Relaxed structures from a DFT study of Cl on O's site in a stack of monoclinic HfO2(001) between TaN(001) electrodes

They can include metastable forms and reference structures, such as a clean host or a free molecule. Learned potentials proposed many of the starting structures, and made any amorphous part.

A periodic cell (ClHf60N65O119Ta65), relaxed in r2SCAN:
310
Lattice="11.465 0 0 0.1213 11.555 0 -0.4724 -0.1275 27.6599" pbc="T T T"
Ta 11.277 0.067 0.048
N 3.808 3.529 0.01
Ta 7.602 6.743 0.045
N 7.344 8.967 0.009
Ta 2.692 10.185 0.011
Ta 8.76 2.322 0.052
Ta 1.703 3.242 0.089
Ta 5.913 3.775 0.112
Ta 10.198 4.693 0.137
N 0.916 5.228 0.142
Ta 0.918 7.44 0.121
Ta 9.64 9.273 0.107
N 9.216 11.502 0.079
N 8.056 4.409 0.176
Ta 3.124 5.745 0.232
N 3.057 7.937 0.234
Ta 6.15 1.652 1.987
Ta 10.641 2.666 2.042
Ta 5.76 6.397 2.037
Ta 9.912 7.309 2.032
Ta 0.228 9.712 2.025
Ta 4.576 10.7 2.019
N 11.346 0.485 2.086
Ta 2.116 0.662 2.118
N 6.884 11.079 2.135
Ta 9.184 0.037 2.222
N 8.357 2.019 2.197
N 1.416 3.011 2.173
Ta 3.559 3.698 2.203
N 5.94 3.954 2.23
N 10.305 4.968 2.218
N 7.914 6.589 2.171
N 5.091 8.512 2.169
Ta 7.337 8.804 2.208
N 2.428 9.968 2.16
N 4.061 1.438 2.296
Ta 8.16 4.184 2.346
Ta 1.106 5.293 2.293
N 3.837 5.81 2.273
N 0.553 7.532 2.297
Ta 2.724 7.671 2.269
N 9.445 9.47 2.304
N 0.409 9.689 4.228
N 4.599 10.467 4.197
Ta 11.075 0.39 4.258
N 1.864 0.977 4.256
N 6.283 1.769 4.347
N 10.824 2.558 4.288
Ta 1.659 3.286 4.297
Ta 10.064 4.513 4.29
N 8.01 4.985 4.3
N 0.58 5.147 4.336
Ta 7.741 6.998 4.304
N 9.94 7.315 4.304
N 7.431 9.222 4.27
Ta 2.502 10.324 4.306
N 8.765 0.031 4.432
Ta 8.482 2.172 4.411
N 3.852 3.503 4.369
Ta 6.133 3.93 4.354
Ta 3.322 5.764 4.407
N 5.557 6.204 4.363
N 2.975 8.009 4.402
Ta 5.311 8.381 4.35
Ta 9.699 9.574 4.408
Ta 6.632 11.175 4.421
Ta 4.149 1.152 4.481
Ta 0.727 7.316 4.468
Ta 8.109 4.288 6.293
Ta 7.221 8.807 6.35
N 11.349 0.629 6.429
Ta 2.124 0.736 6.403
N 1.348 3.011 6.407
N 10.279 4.707 6.404
Ta 0.992 5.181 6.426
N 7.969 6.691 6.434
Ta 0.137 10.016 6.404
N 2.443 10.041 6.421
Ta 4.684 10.534 6.432
N 4.016 1.809 6.543
Ta 10.503 2.544 6.525
Ta 3.527 3.831 6.541
N 5.902 4.016 6.514
Ta 10.095 6.895 6.5
Ta 2.634 7.778 6.514
N 0.506 7.968 6.516
N 4.971 8.4 6.525
N 9.454 9.348 6.522
N 7.017 11.021 6.504
N 8.255 2.177 6.635
N 3.741 5.978 6.577
Ta 5.768 6.339 6.626
Ta 9.011 0.047 6.663
Ta 6.135 1.544 6.652
Ta 4.091 0.754 8.424
N 1.831 0.932 8.527
Ta 1.774 3.085 8.463
N 8.131 4.45 8.511
Ta 10.21 4.978 8.543
Ta 0.549 7.223 8.534
Ta 2.072 10.303 8.511
Ta 11.031 0.512 8.569
Ta 6.058 4.307 8.591
Ta 2.95 5.837 8.574
Ta 7.693 6.622 8.64
N 9.855 7.18 8.625
Ta 5.403 8.382 8.615
N 7.364 8.884 8.563
Ta 9.523 9.489 8.616
N 0.073 9.837 8.606
N 4.712 10.328 8.632
Ta 6.897 11.115 8.627
Ta 8.438 2.026 8.742
N 10.484 2.733 8.76
N 3.787 3.851 8.781
N 0.901 5.054 8.76
N 2.598 8.097 8.761
N 6.05 1.903 8.894
N 5.423 6.281 8.934
N 8.907 0.01 9.016
Hf 4.623 2.476 10.443
O 4.243 0.448 10.629
O 11.238 1.117 10.592
O 10.061 5.029 10.586
O 0.407 7.452 10.648
O 5.173 8.35 10.644
O 9.417 8.906 10.629
O 1.789 10.223 10.571
O 6.113 4.098 10.689
O 3.136 6.185 10.731
O 6.867 10.822 10.668
O 7.667 6.64 10.841
Cl 2.119 2.592 10.88
Hf 2.267 8.204 10.863
Hf 10.567 3.092 11.026
Hf 5.714 6.294 11.156
Hf 9.968 6.958 11.483
Hf 5.035 10.297 11.556
Hf 8.463 10.176 11.785
Hf 7.402 2.557 11.909
Hf 0.665 11.388 11.928
Hf 2.554 4.785 12.119
O 0.558 4.476 12.229
O 5.439 2.162 12.286
O 3.396 9.149 12.273
O 10.073 11.18 12.302
O 9.31 2.867 12.688
O 4.565 5.113 12.719
O 6.799 9.747 12.927
O 2.165 0.384 12.96
O 7.686 0.745 13.023
O 9.743 5.585 13.146
O 5.731 7.254 13.073
O 0.89 9.667 13.098
O 9.085 8.44 13.156
O 3.045 3.15 13.33
O -0.008 1.389 13.437
O 6.992 3.802 13.465
O 4.704 10.931 13.49
O 2.253 6.111 13.552
Hf 9.556 0.942 13.999
Hf 4.96 3.275 14.011
Hf 0.173 5.598 13.961
Hf 2.78 10.188 14.001
Hf 7.278 7.969 14.106
Hf 10.96 8.802 14.283
Hf 1.76 1.915 14.405
Hf 8.694 4.356 14.402
Hf 4.17 6.577 14.37
Hf 6.446 11.297 14.46
O 0.807 3.754 14.829
O 3.315 8.383 14.83
O 10.031 10.66 14.785
O 5.538 1.575 14.942
O 7.782 6.153 14.853
O 0.407 7.221 15.33
O 9.533 2.589 15.365
O 5.024 4.905 15.373
O 7.304 9.547 15.428
O 2.699 0.27 15.47
O 1.267 9.753 15.638
O 8.025 0.517 15.689
O 10.33 5.125 15.68
O 5.775 7.466 15.709
O 3.476 2.808 15.783
O 9.809 8.489 16.11
O 0.661 1.592 16.203
O 7.563 3.951 16.216
O 3.039 6.226 16.186
O 5.35 10.886 16.213
Hf -0.205 3.417 16.595
Hf 6.657 5.75 16.64
Hf 2.119 8.051 16.551
Hf 9.034 10.369 16.61
Hf 4.337 1.155 16.692
Hf 8.06 2.159 17.045
Hf 10.376 6.759 17.007
Hf 1.326 11.357 17.019
Hf 3.501 4.463 17.056
Hf 5.843 9.094 17.055
O 3.841 8.742 17.445
O 10.766 11.097 17.374
O 1.516 4.079 17.483
O 8.387 6.392 17.47
O 6.09 1.76 17.561
O 0.804 7.03 17.932
O 9.95 2.394 18.021
O 5.394 4.726 18.041
O 7.725 9.348 17.982
O 3.058 0.111 18.052
O 1.561 9.484 18.219
O 8.367 0.264 18.278
O 10.692 4.849 18.287
O 6.132 7.182 18.346
O 3.826 2.579 18.404
O 10.015 7.715 18.849
O 0.808 0.843 18.921
O 7.702 3.207 18.904
O 3.124 5.505 18.867
O 5.462 10.161 18.867
Hf 10.271 0.519 19.225
Hf 3.455 9.791 19.202
Hf 5.706 2.857 19.339
Hf 1.11 5.176 19.256
Hf 8.024 7.432 19.263
Hf 0.301 8.45 19.576
Hf 7.198 10.845 19.619
Hf 2.516 1.608 19.732
Hf 9.458 3.847 19.673
Hf 4.852 6.136 19.708
O 10.633 10.143 19.844
O 4.009 7.985 20.086
O 1.613 3.439 20.206
O 8.531 5.647 20.15
O 6.266 1.135 20.255
O 1.235 6.825 20.505
O 8.026 9.135 20.513
O 3.443 -0.094 20.626
O 10.322 2.165 20.674
O 5.743 4.475 20.696
O 1.986 9.386 20.746
O 8.758 0.114 20.869
O 11.033 4.754 20.911
O 6.558 6.996 21.025
O 4.229 2.459 21.09
O 3.661 5.768 21.509
O 10.716 8.104 21.513
O 6.139 10.551 21.493
O 1.531 1.323 21.557
O 8.296 3.447 21.643
Hf 9.742 9.856 21.748
Hf 2.768 7.62 21.764
Hf 0.454 3.07 21.929
Hf 7.412 5.244 21.92
Hf 5.132 0.808 22.038
O 0.066 10.856 22.143
Hf 2.153 10.985 22.128
Hf 6.469 8.739 22.165
Hf 8.729 1.576 22.272
Hf 10.823 6.275 22.445
Hf 4.225 4.126 22.497
O 4.534 8.17 22.754
O 8.889 6.011 23.034
O 8.33 8.903 22.991
O 6.849 1.36 23.111
O 2.263 3.416 23.077
O 1.493 6.681 23.187
O 2.289 9.108 23.242
O 4.015 11.168 23.213
O 5.928 5.03 23.311
O 10.456 2.002 23.366
O -0.018 4.492 23.393
O 9.189 11.289 23.433
O 4.541 2.209 23.739
Hf -0.374 -0.068 24.082
O 1.591 0.431 24.059
O 6.168 9.44 24.096
O 10.817 7.079 24.323
O 3.58 5.07 24.368
Hf 4.111 9.374 24.404
O -0.307 9.618 24.484
Hf 1.584 5.019 24.557
Hf 7.969 10.116 24.647
Hf 2.722 1.883 24.718
Hf 1.062 8.26 24.703
Hf 6.12 1.83 25.212
Hf 5.296 5.772 25.329
Hf 9.197 6.691 25.42
Hf 10.176 2.739 25.496
O 1.221 3.123 25.529
O 8.205 2.245 25.559
O 7.201 6.4 25.572
O 4.568 7.752 25.561
O 6.75 11.395 25.617
O 5.699 3.77 25.734
O 9.808 4.73 25.679
O 8.898 8.795 25.711
O 2.417 9.516 25.66
O 10.607 0.668 25.806
O 1.46 6.552 25.901
N -0.008 9.408 27.415
N 4.319 10.406 27.44
N 6.06 1.629 27.47
N 4.987 5.841 27.512
N 9.447 6.839 27.536
N 1.522 0.725 27.608
Ta 3.775 1.157 27.597
N 10.509 2.532 27.554
Ta 4.806 8.081 27.656
Ta 6.256 11.061 27.654
